Relaxed structures: amorphous Fe77B15C8

A learned potential made each cell by melting and quenching, and DFT then relaxed it at 0 K.

A cell of the glass, with its volume free (B14C8Fe75), relaxed in r2SCAN:
97
Lattice="10.0257 0 0 0 10.0257 0 0 0 10.0257" pbc="T T T"
Fe 9.596 6.367 0.005
Fe 3.66 7.766 0.119
Fe 2.748 5.391 0.172
Fe 0.167 4.09 0.437
B 7.318 9.031 0.401
Fe 7.292 4.56 0.483
Fe 4.86 3.27 0.607
Fe 0.214 1.791 0.892
Fe 7.457 7.062 0.853
Fe 6.566 0.817 0.965
Fe 9.452 9.45 1.223
Fe 1.478 7.73 1.257
B 8.589 3.252 1.629
Fe 5.288 8.807 1.636
B 3.221 9.22 1.63
Fe 2.075 0.813 1.717
Fe 2.501 3.379 1.68
Fe 4.324 1.336 2.001
Fe 4.265 5.207 2.054
Fe 1.234 5.512 2.144
Fe 6.492 3.043 2.321
Fe 7.418 8.907 2.623
Fe 8.437 1.432 2.669
Fe 8.271 5.078 2.682
C 7.791 6.98 2.745
B 4.397 3.264 2.806
Fe 5.944 6.567 2.849
Fe 9.662 7.345 2.787
Fe 3.474 7.43 2.761
Fe 0.239 3.28 2.913
B 0.449 0.892 2.985
Fe 1.505 8.98 3.255
Fe 6.163 0.772 3.559
Fe 2.2 1.854 3.821
B 1.664 6.801 3.819
Fe 3.75 9.894 3.821
Fe 2.838 4.228 3.918
Fe 9.259 9.567 3.983
Fe 5.68 4.469 4.206
Fe 9.972 5.317 4.272
Fe 5.441 8.403 4.437
Fe 7.807 3.115 4.519
Fe 7.885 7.465 4.638
Fe 4.61 2.317 4.713
C 1.022 3.601 4.735
Fe 4.107 6.231 4.699
B 7.222 9.433 4.846
B 7.947 1.008 4.87
Fe 9.869 1.82 4.916
Fe 0.233 7.62 5.282
Fe 1.391 0.039 5.379
Fe 2.722 7.986 5.355
B 3.265 0.957 5.646
Fe 1.846 5.47 5.648
Fe 7.952 5.53 5.901
Fe 2.04 2.639 6.083
C 4.732 7.588 6.07
Fe 6.247 0.832 6.169
Fe 3.869 4.253 6.229
C 8.064 3.674 6.37
Fe 9.933 3.914 6.352
Fe 8.76 9.613 6.386
Fe 6.193 3.501 6.599
Fe 5.653 5.884 6.708
Fe 6.592 8.277 6.724
B 8.497 7.491 6.757
Fe 4.192 9.362 6.84
B 0.317 1.076 6.885
B 1.597 6.957 6.911
Fe 8.361 1.881 7.043
Fe 4.256 1.899 7.276
Fe 9.83 6.164 7.436
Fe 0.783 8.79 7.453
Fe 3.602 6.792 7.574
Fe 2.242 0.757 7.708
C 5.462 0.394 7.933
C 2.685 2.965 7.867
Fe 1.894 4.785 8.011
Fe 8.261 4.134 8.266
Fe 0.545 2.646 8.362
B 2.999 8.776 8.353
Fe 4.237 4.124 8.517
Fe 7.308 6.364 8.451
Fe 7.287 0.22 8.573
B 6.214 4.536 8.601
C 0.058 4.608 8.562
Fe 6.125 2.329 8.715
Fe 9.739 0.449 8.827
Fe 8.573 8.3 8.779
Fe 1.632 7.137 8.924
Fe 5.776 8.385 9.079
Fe 4.258 0.312 9.581
C 0.3 8.45 9.632
Fe 2.613 2.226 9.692
Fe 1.858 9.596 9.809
Fe 8.211 2.212 9.872
Fe 5.306 5.97 9.952

A cell of the glass, with its volume free (B16C8Fe79), relaxed in r2SCAN:
103
Lattice="10.2183 0 0 0 10.2183 0 0 0 10.2183" pbc="T T T"
Fe 7.068 9.814 0.236
Fe 4.966 3.933 0.365
B 4.682 6.037 0.415
Fe 3.018 9.557 0.544
Fe 4.317 1.571 0.82
Fe 3.043 7.161 0.809
Fe 9.513 9.573 0.924
Fe 0.58 1.855 0.995
C 8.827 2.743 1.029
Fe 6.574 5.992 1.19
C 1.218 10.167 1.185
Fe 1.431 5.719 1.545
B 6.81 8.091 1.46
Fe 6.762 1.971 1.559
Fe 8.997 7.269 1.558
Fe 2.462 3.269 1.767
C 9.804 5.534 1.874
B 6.206 4.072 1.971
Fe 8.26 4.434 2.046
Fe 5.202 9.675 2.017
Fe 4.012 5.221 2.219
Fe 1.329 8.418 2.186
C 3.383 8.471 2.272
Fe 2.717 0.86 2.479
C 4.864 1.186 2.649
Fe 4.994 7.371 2.608
Fe 7.817 9.593 2.662
Fe 0.276 0.254 2.93
Fe 8.839 2.091 2.895
Fe 4.723 2.996 2.907
Fe 0.353 4.018 2.936
B 1.034 2.124 3.112
B 9.586 8.572 3.194
B 2.157 4.866 3.29
Fe 7.468 7.211 3.319
B 6.966 3.212 3.441
Fe 0.007 6.534 3.588
Fe 2.594 6.87 3.585
Fe 6.535 1.126 3.846
Fe 6.254 5.163 3.758
Fe 3.467 8.953 4.195
Fe 2.524 3.003 4.357
Fe 8.577 4.583 4.401
Fe 4.28 0.937 4.525
Fe 6.155 9.074 4.601
Fe 8.967 0.19 4.727
Fe 1.038 8.749 4.661
Fe 1.732 0.807 4.77
Fe 3.594 5.021 4.793
Fe 10.165 2.572 4.955
Fe 5.339 3.101 5.124
Fe 8.868 8.074 5.124
Fe 1.098 5.042 5.212
B 7.505 6.467 5.223
Fe 5.207 6.97 5.199
Fe 7.779 2.453 5.375
C 5.351 4.997 5.401
B 0.698 6.998 5.637
Fe 2.759 7.118 6.285
Fe 7.272 0.067 6.437
B 1.415 2.231 6.358
B 8.738 3.977 6.362
Fe 9.286 6.011 6.356
Fe 4.439 9.525 6.429
Fe 3.437 1.933 6.536
Fe 6.915 4.893 6.479
C 8.936 9.374 6.557
Fe 1.99 10.075 6.902
Fe 2.413 4.171 7.005
Fe 9.853 0.976 7.078
Fe 5.748 1.83 7.094
Fe 4.623 4.887 7.128
Fe 7.48 7.533 7.144
Fe 0.293 8.379 7.144
Fe 0.147 3.671 7.366
Fe 5.051 7.428 7.613
Fe 7.95 2.677 7.837
Fe 1.048 6.082 7.878
B 6.128 3.693 8.344
B 9.344 7.038 8.349
Fe 5.934 9.521 8.319
B 7.458 0.726 8.383
Fe 1.56 2.059 8.415
Fe 8.286 5.138 8.381
Fe 2.85 8.353 8.484
Fe 3.977 3.102 8.632
Fe 8.781 9.327 8.584
Fe 3.637 0.624 8.68
Fe 3.45 5.885 8.93
Fe 5.96 5.681 8.997
Fe 0.993 10.175 9.324
Fe 6.006 1.744 9.426
Fe 9.739 3.342 9.594
Fe 1.834 4.149 9.721
Fe 7.762 7.476 9.7
C 1.685 6.176 9.836
Fe 0.538 7.841 9.813
Fe 8.653 1.289 9.943
Fe 9.884 5.68 10.086
B 4.994 10.087 10.129
B 2.621 2.112 10.15
Fe 7.369 3.742 10.158
Fe 5.225 7.981 10.151

A cell of the glass, with its volume free (B14C8Fe75), relaxed in r2SCAN:
97
Lattice="10.0327 0 0 0 10.0327 0 0 0 10.0327" pbc="T T T"
Fe 0.47 4.674 0.172
Fe 5.537 9.782 0.42
Fe 7.656 4.423 0.519
B 6.795 6.358 0.52
Fe 5.038 7.348 0.481
C 3.052 1.727 0.672
Fe 9.272 2.426 0.812
Fe 7.078 1.522 0.92
Fe 4.848 4.978 0.946
B 9.281 8.415 1.169
Fe 0.718 6.891 1.309
Fe 7.263 8.388 1.327
B 6.209 3.3 1.599
Fe 0.988 9.414 1.653
Fe 3.239 0.195 1.793
Fe 1.602 2.275 1.794
Fe 2.266 4.76 1.883
C 0.127 1.161 1.961
Fe 3.047 7.3 2.046
Fe 4.212 2.665 2.098
B 7.885 3.452 2.263
B 6.54 0.105 2.419
Fe 8.637 0.15 2.37
Fe 9.792 4.644 2.423
B 5.022 6.371 2.534
Fe 7.7 6.428 2.562
Fe 5.209 8.515 2.632
C 1.388 7.927 2.898
Fe 5.764 4.378 3.268
Fe 6.856 2.047 3.416
Fe 9.38 2.457 3.433
B 2.934 1.467 3.49
Fe 9.554 8.109 3.488
Fe 0.968 0.648 3.711
Fe 4.852 0.593 3.653
Fe 3.641 5.226 3.741
Fe 1.892 3.274 3.833
C 9.319 6.01 3.824
B 4.182 7.283 3.836
Fe 1.362 6.211 3.868
Fe 2.762 8.896 3.959
Fe 7.232 8.856 4.046
Fe 7.892 4.522 4.128
Fe 6.033 6.562 4.412
Fe 4.326 2.719 4.796
Fe 8.813 0.494 4.975
Fe 10.021 4.491 4.971
B 6.364 3.352 5.095
Fe 5.058 8.807 5.296
Fe 8.481 6.751 5.449
C 8.942 8.624 5.386
Fe 2.573 0.892 5.465
Fe 6.409 1.03 5.472
Fe 3.296 7.048 5.603
Fe 0.546 2.17 5.739
Fe 2.465 4.391 5.761
Fe 8.304 2.787 5.959
Fe 4.89 4.901 6
B 3.157 8.993 6.248
Fe 0.758 9.222 6.158
Fe 7.248 4.843 6.436
Fe 0.931 6.191 6.419
Fe 4.482 0.781 6.692
Fe 6.146 7.106 6.691
Fe 7.507 9.154 6.724
B 0.646 4.006 6.781
C 7.65 1.201 6.903
Fe 5.786 2.847 7.112
B 3.17 5.719 7.059
B 1.221 1.115 7.319
Fe 2.743 2.47 7.442
C 7.821 6.472 7.542
Fe 9.331 7.747 7.594
Fe 9.33 0.635 7.684
Fe 2.228 7.576 7.8
Fe 9.193 5.078 7.949
Fe 2.535 9.898 7.932
Fe 4.765 8.849 7.986
Fe 4.146 4.239 8.237
Fe 1.773 4.871 8.203
Fe 0.341 2.78 8.34
Fe 6.459 0.622 8.38
Fe 4.42 6.581 8.358
Fe 7.831 2.556 8.581
Fe 6.487 5.352 8.682
B 0.623 6.486 8.907
Fe 6.86 7.916 8.903
Fe 4.052 1.219 9.187
C 9.064 3.733 9.392
Fe 0.63 8.597 9.425
Fe 1.379 1.036 9.647
Fe 5.653 2.959 9.649
Fe 8.448 9.74 9.685
Fe 2.706 3.418 9.915
Fe 2.631 6.144 9.98
Fe 8.759 6.764 9.96
Fe 3.04 8.679 10.01

A cell of the glass, with its volume free (B16C8Fe79), relaxed in r2SCAN:
103
Lattice="10.212 0 0 0 10.212 0 0 0 10.212" pbc="T T T"
Fe 3.524 2.301 0.146
Fe 2.232 4.354 0.052
Fe 1.899 10.143 0.059
Fe 6.092 2.427 0.327
Fe 1.498 6.6 0.263
B 5.925 5.594 0.39
Fe 1.099 2.262 0.843
Fe 5.559 7.795 0.814
Fe 7.705 4.486 1.008
Fe 3.903 6.101 1.335
Fe 8.163 8.273 1.279
C 5.856 9.682 1.258
Fe 0.25 4.655 1.505
B 8.538 6.232 1.468
Fe 7.567 0.423 1.649
Fe 9.052 2.388 1.577
Fe 10.119 10.036 1.699
Fe 5.241 4.023 1.916
Fe 1.837 8.426 2.002
Fe 5.258 1.12 2.236
C 4.01 2.522 2.152
Fe 10.155 7.143 2.158
Fe 4.028 9.096 2.232
Fe 2.618 1.071 2.259
Fe 2.734 3.881 2.274
Fe 6.543 6.202 2.318
C 0.479 1.464 2.566
C 6.99 4.395 2.735
B 4.905 7.303 2.94
Fe 6.36 8.819 3.026
Fe 7.091 2.567 3.099
Fe 8.876 4.861 3.216
B 8.524 9.328 3.153
Fe 1.713 5.929 3.317
Fe 0.716 3.119 3.509
Fe 8.297 7.304 3.696
B 2.463 9.432 3.693
Fe 9.172 0.966 3.803
Fe 4.253 5.468 3.906
Fe 1.335 0.766 4.211
Fe 4.326 2.986 4.166
B 10.15 6.437 4.23
Fe 3.299 7.677 4.235
Fe 0.41 8.658 4.236
Fe 4.015 0.477 4.296
Fe 6.775 0.549 4.276
B 2.449 4.155 4.285
Fe 6.594 4.607 4.577
Fe 6.124 7.005 4.784
Fe 8.834 3.126 5.144
Fe 0.629 4.633 5.333
Fe 8.339 9.177 5.358
Fe 8.643 5.715 5.478
Fe 5.307 9.196 5.528
Fe 2.42 2.373 5.594
Fe 6.322 2.394 5.647
B 8.231 1.073 5.736
C 7.784 7.356 5.802
Fe 2.779 5.463 5.91
Fe 0.935 7.074 6.085
Fe 2.594 9.524 6.064
Fe 0.107 0.67 6.213
C 4.41 2.71 6.245
C 10.152 8.884 6.267
Fe 4.459 7.075 6.444
Fe 5.076 4.542 6.52
B 7.333 4.021 6.59
Fe 6.721 0.376 7.047
Fe 6.875 5.979 7.05
Fe 4.264 0.923 7.05
Fe 0.62 2.908 7.147
Fe 8.425 2.343 7.349
Fe 6.798 8.247 7.295
Fe 9.202 4.79 7.467
Fe 9.068 7.421 7.459
Fe 3.205 3.329 7.8
B 3.641 5.453 7.826
Fe 8.826 9.807 7.839
Fe 2.644 7.332 7.932
Fe 0.959 9.037 7.945
Fe 2.073 1.081 7.982
Fe 5.696 2.632 8
Fe 1.436 5.091 8.102
Fe 4.771 9.019 8.076
B 0.629 6.979 8.429
B 2.908 9.473 8.444
B 5.749 0.762 8.8
Fe 7.143 4.374 8.811
Fe 5.128 6.691 8.852
B 1.54 2.847 9.045
Fe 10.195 1.086 9.136
Fe 7.751 1.369 9.331
Fe 9.719 3.502 9.479
Fe 4.641 4.368 9.47
B 3.208 6 9.46
Fe 7.457 6.761 9.544
Fe 6.841 9.341 9.595
Fe 9.577 5.937 9.787
Fe 10.052 8.426 9.919
C 7.955 3.033 10.138
Fe 3.227 8.143 10.123
Fe 4.416 0.055 10.178
B 8.733 9.967 10.161
